Relaxed structures from a DFT study of interstitial O near the interface of amorphous HfO2 on amorphous InGaZnO4

They can include metastable forms and reference structures, such as a clean host or a free molecule. Learned potentials proposed many of the starting structures, and made any amorphous part.

A periodic cell (Ga20Hf40In20O161Zn20), relaxed in r2SCAN:
261
Lattice="11 0 0 0 11 0 0 0 26.3517" pbc="T T T"
O 7.915 1.043 0.079
O 6.079 8.398 0.105
In 1.752 9.31 0.231
O 4.388 5.717 0.448
O 5.214 0.084 0.472
Ga 0.888 4.342 0.708
O 3.464 8.269 0.682
In 9.575 2.151 0.909
O 10.386 5.587 0.853
Zn 5.263 2.02 1.007
O 0.239 7.952 1.113
O 7.645 9.774 1.541
Zn 7.006 7.503 1.59
O 7.202 5.428 1.69
In 4.865 9.571 1.828
O 0.761 10.291 1.841
In 1.899 1.043 1.89
In 9.714 9.556 1.857
O 0.767 2.845 1.974
O 1.859 5.373 1.974
Zn 7.298 0.597 2.08
O 3.672 2.154 2.18
Ga 9.02 5.51 2.216
In 3.662 6.607 2.225
O 8.813 7.454 2.3
O 6.64 2.412 2.386
Ga 0.678 6.774 2.474
O 9.285 0.841 2.648
O 9.239 3.659 2.63
O 5.394 7.752 2.779
O 3.214 10.459 2.82
Zn 2.953 3.774 2.863
Zn 6.226 4.208 2.905
O 2.003 7.833 3.134
O 4.526 4.863 3.438
O 5.858 10.856 3.4
O 10.479 5.928 3.626
Ga 1.622 9.628 3.555
Zn 4.253 0.951 3.701
In 0.113 3.84 3.783
Zn 8.17 2.466 3.879
O 10.36 9.286 3.922
O 1.218 0.655 4.072
O 7.695 5.989 4.542
In 9.153 7.598 4.52
In 10.195 0.371 4.591
O 2.004 4.013 4.557
In 5.834 7.204 4.747
Ga 6.848 10.391 4.849
O 3.715 6.831 4.895
O 6.781 3.286 5.05
O 7.329 8.669 4.982
O 8.174 0.694 5.23
O 10.151 2.659 5.176
O 3.755 1.76 5.37
O 2.09 9.474 5.397
In 3.689 4.807 5.489
Ga 7.28 4.823 5.911
Ga 3.016 8.035 6.048
In 2.028 0.652 6.05
Zn 5.432 2.181 6.078
O 5.974 0.109 6.325
O 5.654 5.628 6.306
O 9.912 7.518 6.488
O 10.967 10.735 6.483
O 4.764 8.503 6.667
Zn 0.39 8.797 6.765
Ga 10.596 3.078 6.922
Ga 7.723 0.991 7.09
O 1.836 7.446 7.311
O 0.051 4.79 7.397
O 8.327 4.893 7.429
O 0.983 1.952 7.524
O 3.299 4.478 7.492
Ga 4.862 10.163 7.458
Ga 9.735 6.116 7.622
O 6.452 2.256 7.73
Zn 5.567 7.011 7.688
O 3.125 10.744 7.667
O 9.18 2.177 7.77
Zn 1.75 5.617 7.947
O 8.44 10.596 8.051
In 10.391 0.386 8.416
O 7.18 7.301 8.677
O 0.56 9.505 8.817
In 7.801 3.455 8.972
O 5.714 10.435 9.043
Zn 2 2.285 9.08
Ga 4.234 4.551 9.145
O 4.494 6.463 9.188
Ga 2.336 10.015 9.203
In 7.526 9.22 9.27
O 10.2 6.669 9.37
Zn 5.482 1.414 9.45
O 3.901 2.724 9.527
O 6.071 4.476 9.95
O 2.353 5.455 9.922
O 3.605 8.93 9.949
Ga 10.849 8.348 10.098
O 2.091 0.511 10.182
O 7.165 1.933 10.327
O 10.111 0.885 10.38
In 6.265 6.6 10.519
Ga 3.12 7.165 10.46
O 9.209 9.03 10.608
O 9.001 3.944 10.657
O 1.25 2.804 10.825
Ga 9.56 5.683 10.823
O 1.371 7.87 11.039
O 6.426 8.795 11.091
Ga 4.864 9.878 11.074
O 4.956 0.715 11.288
Ga 1.588 4.506 11.332
In 8.379 0.647 11.397
In 3.291 1.915 11.508
Zn 0.657 0.536 11.561
O 8.081 6.426 11.604
Zn 6.682 3.262 11.739
O 4.457 6.71 11.808
O 10.998 5.248 11.912
O 3.182 3.986 12.179
O 0.19 9.868 12.464
In 9.836 3.254 12.583
In 8.503 8.396 12.554
O 4.159 9.411 12.738
O 7.912 2.14 12.928
Ga 4.281 5.228 12.878
Ga 1.005 8.292 12.924
O 2.423 0.867 13.069
O 5.956 4.407 13.108
O 8.135 10.485 13.077
O 10.696 1.472 13.178
O 10.314 7.489 13.342
O 1.931 6.665 13.431
Zn 5.425 8.259 13.463
Zn 7.453 5.732 13.663
O 0.679 3.77 13.848
O 7.102 7.607 13.844
O 9.174 4.756 13.911
Zn 10.175 10.598 13.924
Hf 0.143 5.729 14.134
Zn 3.211 10.339 14.09
Hf 1.385 1.971 14.379
Hf 7.509 1.003 14.67
O 3.313 3.013 14.683
O 4.23 5.675 14.677
O 1.823 8.861 14.69
Hf 2.922 7.187 15.243
O 0.519 0.117 15.325
O 5.899 2.192 15.29
O 4.638 8.302 15.327
Hf 5.274 4.107 15.485
O 8.924 10.891 15.529
O 8.756 2.444 15.617
O 7.041 5.113 15.626
O 6.122 10.752 15.701
O 1.583 5.719 15.79
O 10.091 6.04 15.909
O 3.171 10.991 15.917
O 3.517 2.925 16.143
Hf 8.877 4.436 16.096
O 0.823 2.306 16.285
Hf 10.102 1.166 16.588
Hf 4.74 1.034 16.66
Hf 5.877 8.962 16.732
Hf 1.292 9.749 16.696
O 7.538 7.936 16.943
O 2.392 7.91 17.134
O 10.783 8.258 17.139
Hf 0.523 6.37 17.403
O 10.853 4.237 17.503
O 5.356 4.39 17.465
Hf 1.845 3.33 17.68
O 10.565 10.645 17.84
O 8.236 4.649 17.957
O 5.086 7.48 17.97
O 6.019 1.549 18.131
Hf 6.683 6.105 18.188
Hf 9.026 8.721 18.166
O 5.011 10.117 18.247
O 9.365 1.939 18.314
O 3.514 2.173 18.326
O 2.252 10.335 18.328
O 2.059 5.204 18.551
O 7.957 10.368 18.594
Hf 3.507 8.57 18.994
O 1.07 2.193 19.056
Hf 5.265 3.236 19.218
Hf 9.873 3.759 19.248
O 8.107 7.19 19.247
O 10.568 6.107 19.271
Hf 9.717 0.406 19.671
O 1.659 7.83 19.704
Hf 6.398 0.318 19.806
Hf 2.613 0.845 19.761
O 5.832 5.335 19.783
O 9.982 8.994 19.974
O 6.877 2.535 20.263
O 4.625 1.28 20.427
Hf 1.377 5.831 20.384
O 8.636 4.745 20.472
O 0.549 0.161 20.648
O 4.255 7.625 20.646
O 3.076 9.95 20.599
O 9.725 2.214 20.759
O 4.15 3.832 20.804
O 0.387 4.133 20.785
Hf 9.251 6.621 20.903
O 8.151 0.194 20.962
Hf 0.763 9.134 21.074
O 6.032 9.898 21.408
O 2.334 1.971 21.487
Hf 4.68 5.741 21.597
O 0.147 7.035 21.742
Hf 0.427 2.291 21.846
Hf 7.628 3.582 21.808
O 7.968 7.795 21.897
O 2.556 5.946 21.986
Hf 4.217 9.213 22.246
O 6.516 5.204 22.303
Hf 4.181 2.345 22.358
Hf 7.936 9.752 22.402
O 2.105 8.695 22.591
O 10.099 9.544 22.577
O 8.933 5.517 22.829
O 4.089 0.212 22.851
O 6.218 2.453 22.927
O 5.111 7.378 23.083
O 4.167 4.298 23.228
O 8.79 2.841 23.301
O 0.605 0.83 23.446
O 0.459 3.41 23.526
Hf 1.555 6.971 23.458
Hf 7.257 6.704 23.57
O 8.535 0.093 24.025
O 7.256 8.76 24.111
O 3.309 2.112 24.325
Hf 9.726 4.402 24.367
Hf 10.425 10.429 24.381
O 3.977 9.25 24.514
O 6.15 0.307 24.581
Hf 7.359 1.979 24.595
O 0.105 6.027 24.575
O 2.963 6.346 24.709
Hf 4.153 0.224 24.875
O 5.906 5.838 24.904
O 0.633 8.629 24.88
Hf 1.23 2.057 24.988
Hf 4.021 4.346 25.194
O 8.518 6.353 25.225
Hf 4.597 7.415 25.334
O 8.257 3.609 25.625
O 5.593 3.082 25.764
Hf 7.29 10.016 25.794
O 10.827 0.796 25.929
O 10.768 3.32 25.921
Hf 10.175 7.275 25.857
O 9.32 9.245 25.911
O 2.276 3.69 26.009
O 2.402 0.368 26.108
Zn 6.845 4.797 26.258

A periodic cell (Ga20Hf40In20O161Zn20), relaxed in r2SCAN:
261
Lattice="11 0 0 0 11 0 0 0 26.3517" pbc="T T T"
O 7.885 1.068 0.073
O 6.044 8.418 0.115
In 1.716 9.334 0.24
O 4.354 5.731 0.447
O 5.18 0.105 0.477
Ga 0.854 4.35 0.72
O 3.426 8.285 0.679
In 9.552 2.157 0.915
O 10.365 5.608 0.874
Zn 5.219 2.042 1.009
O 0.199 7.974 1.126
O 7.621 9.797 1.543
Zn 6.958 7.502 1.595
O 7.166 5.436 1.686
In 4.831 9.582 1.827
In 1.87 1.054 1.912
In 9.683 9.565 1.864
O 0.728 10.308 1.855
O 0.723 2.846 1.982
O 1.823 5.373 1.997
Zn 7.255 0.617 2.071
O 3.64 2.167 2.206
Ga 8.982 5.522 2.219
In 3.62 6.616 2.218
O 8.766 7.464 2.306
O 6.604 2.436 2.373
Ga 0.637 6.783 2.481
O 9.208 3.677 2.638
O 9.242 0.873 2.666
O 5.344 7.761 2.792
O 3.185 10.459 2.838
Zn 2.936 3.791 2.897
Zn 6.18 4.227 2.909
O 1.97 7.84 3.136
O 5.827 10.873 3.399
O 4.493 4.892 3.47
O 10.439 5.942 3.639
Ga 1.596 9.631 3.58
Zn 4.213 0.951 3.722
In 0.079 3.855 3.792
Zn 8.133 2.465 3.858
O 10.31 9.3 3.93
O 1.2 0.638 4.1
O 7.633 5.993 4.536
In 9.094 7.609 4.515
In 10.167 0.384 4.603
O 1.969 4 4.582
In 5.76 7.192 4.763
Ga 6.812 10.386 4.844
O 6.753 3.27 5.044
O 3.641 6.819 4.95
O 7.266 8.658 4.992
O 8.144 0.679 5.239
O 10.15 2.656 5.193
O 3.713 1.749 5.398
O 2.033 9.447 5.437
In 3.623 4.803 5.553
Ga 7.235 4.816 5.896
In 1.991 0.641 6.094
Zn 5.406 2.166 6.069
Ga 2.959 8.015 6.119
O 5.938 0.091 6.326
O 5.605 5.6 6.322
O 9.884 7.529 6.469
O 10.93 10.758 6.504
O 4.721 8.473 6.702
Zn 0.35 8.815 6.773
Ga 10.584 3.075 6.941
Ga 7.702 0.973 7.09
O 0.034 4.786 7.423
O 8.305 4.891 7.397
O 1.784 7.448 7.4
Ga 4.836 10.143 7.466
O 0.955 1.946 7.597
O 3.235 4.493 7.571
Ga 9.716 6.113 7.583
O 6.427 2.239 7.716
Zn 5.512 6.969 7.72
O 3.101 10.726 7.704
O 9.153 2.172 7.766
Zn 1.704 5.623 8.084
O 8.425 10.597 8.082
In 10.363 0.411 8.452
O 7.158 7.266 8.67
O 0.538 9.549 8.837
In 7.757 3.458 8.931
O 5.709 10.402 9.038
Zn 1.962 2.305 9.159
Ga 4.164 4.526 9.242
O 4.463 6.439 9.243
Ga 2.326 9.996 9.249
O 10.185 6.699 9.321
In 7.514 9.184 9.258
Zn 5.466 1.382 9.436
O 3.885 2.67 9.538
O 6.047 4.459 9.981
O 3.594 8.901 9.986
O 2.356 5.392 10.091
Ga 10.832 8.349 10.073
O 2.097 0.482 10.26
O 7.142 1.938 10.296
O 10.051 0.942 10.427
In 6.278 6.573 10.53
Ga 3.107 7.133 10.525
O 8.988 3.957 10.575
O 9.209 9.045 10.62
Ga 9.56 5.694 10.76
O 1.252 2.775 10.931
O 1.346 7.901 11.036
O 6.43 8.75 11.085
Ga 4.87 9.83 11.097
O 5.012 0.657 11.294
In 8.278 0.602 11.373
In 3.344 1.833 11.537
Zn 0.616 0.601 11.559
Ga 1.634 4.435 11.618
O 8.107 6.414 11.606
Zn 6.712 3.269 11.714
O 10.942 5.263 11.872
O 4.501 6.709 11.864
O 3.396 3.89 12.151
In 9.868 3.213 12.419
O 0.247 9.934 12.521
In 8.499 8.414 12.567
O 4.171 9.381 12.764
O 7.938 2.127 12.899
Ga 4.407 5.182 12.871
Ga 1.016 8.303 12.92
O 7.992 10.467 13.04
O 6.086 4.411 13.134
O 10.778 1.544 13.236
O 2.611 0.979 13.275
O 10.328 7.504 13.348
O 1.949 6.654 13.38
Zn 5.44 8.165 13.421
O 1.048 3.919 13.537
Zn 7.617 5.696 13.684
O 7.141 7.551 13.839
O 9.32 4.591 13.943
Zn 10.325 10.658 13.986
Hf 0.126 5.736 14.097
Zn 3.228 10.309 14.131
Hf 1.424 2.138 14.397
Hf 7.458 0.955 14.63
O 4.193 5.511 14.679
O 1.794 8.814 14.685
O 5.662 2.136 15.242
Hf 2.916 7.116 15.213
O 4.702 8.081 15.28
O 8.995 10.871 15.387
O 0.678 0.241 15.474
Hf 5.444 4.122 15.485
O 7.198 5.05 15.603
O 8.52 2.341 15.695
O 3.056 3.341 15.665
O 6.174 10.713 15.732
O 1.546 5.69 15.766
O 2.901 1.879 15.924
O 10.095 6.01 15.894
O 0.276 2.713 15.991
O 3.392 10.461 16.058
Hf 9.032 4.304 16.16
Hf 10.057 1.152 16.569
Hf 4.705 0.889 16.699
Hf 5.81 8.907 16.705
Hf 1.328 9.705 16.697
O 7.506 7.962 16.949
O 2.377 7.831 17.12
O 10.771 8.255 17.123
O 5.372 4.387 17.422
Hf 0.532 6.395 17.406
Hf 1.758 3.35 17.484
O 10.845 4.325 17.618
O 10.483 10.608 17.827
O 8.248 4.648 17.961
O 5.073 7.469 17.996
O 5.986 1.544 18.113
Hf 6.715 6.118 18.213
Hf 9.023 8.752 18.154
O 9.341 1.976 18.29
O 3.508 2.304 18.291
O 5.033 10.112 18.29
O 2.227 10.309 18.348
O 2.065 5.151 18.524
O 7.954 10.394 18.599
O 1.037 2.015 18.725
Hf 3.507 8.562 19.013
Hf 5.214 3.239 19.184
O 8.106 7.206 19.244
Hf 9.825 3.778 19.289
O 10.575 6.147 19.306
Hf 9.693 0.427 19.641
Hf 2.572 0.883 19.691
O 1.67 7.81 19.695
Hf 6.37 0.324 19.792
O 5.822 5.342 19.775
O 9.98 8.961 19.977
O 6.847 2.539 20.241
O 4.582 1.298 20.391
Hf 1.375 5.791 20.353
O 8.624 4.785 20.516
O 0.522 0.179 20.632
O 3.032 9.965 20.601
O 9.715 2.215 20.747
O 0.412 4.067 20.726
O 4.253 7.649 20.663
O 4.15 3.852 20.81
Hf 9.254 6.682 20.919
O 8.137 0.204 20.951
Hf 0.776 9.145 21.049
O 2.278 2.011 21.406
O 6.002 9.934 21.421
Hf 4.66 5.755 21.603
O 0.153 7.036 21.747
Hf 7.554 3.596 21.787
Hf 0.385 2.263 21.875
O 7.926 7.829 21.889
O 2.539 5.954 21.972
Hf 4.188 9.243 22.249
Hf 4.133 2.359 22.336
O 6.493 5.23 22.317
Hf 7.909 9.784 22.399
O 2.083 8.708 22.594
O 10.076 9.56 22.576
O 4.047 0.242 22.845
O 6.167 2.459 22.917
O 8.928 5.596 22.853
O 5.082 7.406 23.096
O 4.136 4.31 23.227
O 8.746 2.876 23.264
Hf 1.528 6.979 23.443
O 0.6 0.83 23.456
O 0.419 3.416 23.528
Hf 7.238 6.737 23.579
O 8.512 0.124 24.021
O 7.238 8.786 24.119
O 3.258 2.132 24.308
Hf 9.693 4.424 24.353
Hf 10.398 10.431 24.38
O 3.951 9.281 24.516
O 6.119 0.323 24.582
Hf 7.33 1.994 24.58
O 0.086 6.037 24.587
O 2.94 6.356 24.702
Hf 4.121 0.253 24.875
O 5.879 5.863 24.906
O 0.609 8.644 24.886
Hf 1.198 2.072 25.005
Hf 3.984 4.364 25.191
O 8.486 6.38 25.251
Hf 4.564 7.435 25.327
O 8.217 3.631 25.593
O 5.55 3.094 25.759
Hf 7.262 10.035 25.798
O 10.796 0.808 25.93
O 10.728 3.342 25.927
Hf 10.152 7.288 25.862
O 9.294 9.264 25.911
O 2.244 3.701 26.02
O 2.376 0.396 26.121
Zn 6.812 4.809 26.252

A periodic cell (Ga20Hf40In20O161Zn20), relaxed in r2SCAN:
261
Lattice="11 0 0 0 11 0 0 0 26.3517" pbc="T T T"
O 7.888 1.056 0.062
O 6.056 8.406 0.115
In 1.73 9.323 0.237
O 4.378 5.716 0.444
O 5.191 0.094 0.47
Ga 0.869 4.349 0.72
O 3.439 8.271 0.675
In 9.546 2.165 0.899
O 10.379 5.607 0.884
Zn 5.234 2.034 1.002
O 0.211 7.97 1.124
O 7.629 9.788 1.539
Zn 6.971 7.496 1.6
O 7.178 5.429 1.693
In 4.845 9.569 1.82
O 0.741 10.303 1.847
In 1.881 1.049 1.903
In 9.695 9.565 1.859
O 0.746 2.846 1.982
O 1.839 5.369 1.998
Zn 7.267 0.609 2.063
O 3.655 2.159 2.197
Ga 8.994 5.518 2.225
In 3.639 6.601 2.218
O 8.781 7.46 2.304
O 6.626 2.43 2.354
Ga 0.65 6.777 2.477
O 9.225 3.672 2.638
O 9.258 0.868 2.653
O 5.357 7.753 2.797
O 3.2 10.451 2.824
Zn 2.947 3.778 2.899
Zn 6.195 4.213 2.915
O 1.985 7.833 3.132
O 5.841 10.867 3.389
O 4.505 4.875 3.469
O 10.455 5.938 3.642
Ga 1.615 9.623 3.569
Zn 4.225 0.941 3.711
Zn 8.151 2.453 3.846
In 0.097 3.852 3.789
O 10.326 9.293 3.924
O 1.221 0.624 4.092
O 7.652 5.991 4.536
In 9.114 7.604 4.516
In 10.189 0.378 4.592
O 1.985 3.99 4.589
In 5.777 7.187 4.771
Ga 6.831 10.379 4.829
O 3.658 6.801 4.943
O 6.767 3.27 5.019
O 7.286 8.654 4.987
O 8.163 0.673 5.222
O 10.178 2.641 5.186
O 3.731 1.733 5.392
O 2.066 9.436 5.425
In 3.642 4.788 5.56
Ga 7.255 4.806 5.888
In 2.018 0.614 6.085
Zn 5.425 2.155 6.058
Ga 2.982 8 6.109
O 5.954 0.079 6.31
O 5.626 5.587 6.323
O 9.903 7.515 6.473
O 10.953 10.733 6.49
O 4.748 8.44 6.703
Zn 0.375 8.796 6.767
Ga 10.623 3.055 6.931
Ga 7.731 0.961 7.074
O 0.061 4.767 7.422
O 8.33 4.883 7.387
O 1.808 7.436 7.392
Ga 4.865 10.119 7.449
O 0.986 1.915 7.582
O 3.264 4.485 7.583
Ga 9.748 6.096 7.584
O 6.468 2.236 7.684
Zn 5.516 6.93 7.745
O 3.127 10.691 7.703
O 9.189 2.157 7.755
Zn 1.731 5.612 8.084
O 8.448 10.575 8.054
In 10.385 0.383 8.433
O 7.173 7.245 8.682
O 0.573 9.526 8.828
In 7.793 3.447 8.905
O 5.742 10.375 9.016
Zn 2.029 2.243 9.124
In 7.541 9.169 9.245
Ga 2.364 9.951 9.248
Ga 4.186 4.473 9.275
O 4.491 6.389 9.281
O 10.227 6.677 9.328
Zn 5.508 1.34 9.416
O 3.938 2.593 9.458
O 6.093 4.447 10.008
O 3.634 8.861 9.999
O 2.325 5.404 10.076
Ga 10.869 8.334 10.069
O 2.139 0.423 10.279
O 7.171 1.929 10.255
O 10.061 0.927 10.397
Ga 3.124 7.105 10.548
O 8.975 3.972 10.596
In 6.319 6.576 10.556
O 9.247 9.044 10.601
Ga 9.619 5.69 10.784
O 1.3 2.712 10.893
O 1.37 7.915 11.065
O 6.468 8.737 11.084
Ga 4.899 9.784 11.122
O 5.069 0.607 11.293
In 8.287 0.615 11.354
Zn 0.62 0.635 11.534
In 3.387 1.755 11.522
Ga 1.685 4.359 11.573
O 8.177 6.439 11.624
Zn 6.818 3.335 11.667
O 3.547 3.853 11.838
O 0 5.194 11.89
O 4.514 6.689 11.895
In 9.848 3.221 12.436
O 0.253 9.974 12.548
In 8.568 8.453 12.558
Ga 4.519 5.066 12.714
O 4.196 9.372 12.802
O 7.941 2.155 12.872
Ga 1.04 8.362 12.95
O 8.021 10.494 13.029
O 6.244 4.532 13.114
O 10.807 1.581 13.19
O 2.682 1.044 13.339
O 10.39 7.481 13.338
O 1.29 3.946 13.54
O 2.02 6.784 13.471
Zn 5.5 8.23 13.537
Zn 7.798 5.806 13.698
O 7.212 7.629 13.854
O 9.44 4.604 13.97
Zn 10.312 10.746 13.973
Hf 0.274 5.736 14.105
Zn 3.309 10.351 14.183
Hf 1.452 2.152 14.461
O 3.897 4.743 14.473
Hf 7.42 0.969 14.621
O 1.8 8.96 14.76
O 4.602 5.984 14.979
O 5.661 2.243 15.059
Hf 2.949 7.296 15.298
Hf 5.745 4.218 15.403
O 4.679 8.387 15.369
O 8.987 10.907 15.377
O 0.671 0.375 15.526
O 7.417 5.212 15.626
O 8.42 2.382 15.707
O 1.692 5.735 15.824
O 6.114 10.859 15.761
O 2.85 2.587 15.892
O 0.076 2.852 15.894
O 10.242 6.034 15.886
O 3.344 10.779 16.088
Hf 9.224 4.295 16.174
Hf 4.528 1.29 16.542
Hf 9.997 1.206 16.561
Hf 1.282 9.804 16.749
Hf 5.866 9.088 16.831
O 7.521 8.038 16.942
O 10.796 8.288 17.139
O 2.381 7.929 17.165
O 5.439 4.268 17.329
Hf 0.604 6.442 17.439
Hf 1.779 3.377 17.5
O 10.906 4.369 17.655
O 10.483 10.646 17.81
O 8.331 4.661 17.944
O 5.093 7.448 17.931
O 5.856 1.492 18.061
Hf 6.757 6.141 18.151
Hf 9.04 8.769 18.151
O 9.328 2.01 18.295
O 3.481 2.323 18.299
O 2.247 10.311 18.379
O 7.942 10.412 18.546
O 2.123 5.186 18.559
O 5.096 9.961 18.56
O 1.026 2.008 18.663
Hf 3.543 8.538 19.033
Hf 5.234 3.243 19.166
O 8.119 7.211 19.223
Hf 9.827 3.804 19.294
O 10.588 6.17 19.318
Hf 9.678 0.441 19.642
Hf 2.567 0.877 19.704
O 5.835 5.323 19.693
O 1.666 7.81 19.711
Hf 6.315 0.281 19.766
O 9.987 9.008 19.97
O 6.853 2.526 20.183
O 4.567 1.295 20.398
Hf 1.384 5.799 20.374
O 8.626 4.795 20.527
O 0.517 0.209 20.624
O 2.998 9.957 20.637
O 0.419 4.065 20.722
O 4.266 7.625 20.672
O 9.691 2.229 20.757
O 4.174 3.852 20.799
O 8.12 0.181 20.921
Hf 9.261 6.69 20.923
Hf 0.793 9.159 21.058
O 2.272 2.033 21.4
O 5.993 9.942 21.464
Hf 4.676 5.74 21.59
Hf 7.553 3.561 21.754
O 0.157 7.045 21.759
Hf 0.376 2.266 21.877
O 7.921 7.838 21.873
O 2.551 5.95 21.987
Hf 4.132 2.356 22.331
O 6.514 5.221 22.282
Hf 4.185 9.242 22.268
Hf 7.904 9.79 22.397
O 2.084 8.703 22.616
O 10.087 9.568 22.573
O 4.029 0.243 22.851
O 6.17 2.442 22.888
O 8.951 5.627 22.859
O 5.093 7.397 23.102
O 4.153 4.307 23.217
O 8.731 2.893 23.265
O 0.606 0.833 23.453
O 0.414 3.418 23.526
Hf 1.532 6.974 23.454
Hf 7.247 6.732 23.569
O 8.518 0.127 24.013
O 7.258 8.773 24.121
O 3.266 2.139 24.309
Hf 9.69 4.431 24.357
Hf 10.402 10.431 24.378
O 3.967 9.278 24.52
O 6.124 0.316 24.57
Hf 7.322 1.996 24.58
O 0.094 6.033 24.601
O 2.95 6.347 24.708
Hf 4.126 0.255 24.876
O 5.893 5.844 24.893
O 0.611 8.639 24.889
Hf 1.202 2.075 25.003
Hf 3.997 4.354 25.183
O 8.491 6.359 25.259
Hf 4.58 7.422 25.322
O 8.232 3.615 25.613
O 5.566 3.075 25.739
Hf 7.267 10.029 25.794
O 10.799 0.815 25.925
O 10.74 3.349 25.926
Hf 10.154 7.285 25.868
O 9.3 9.263 25.91
O 2.255 3.7 26.017
O 2.381 0.392 26.115
Zn 6.831 4.816 26.253
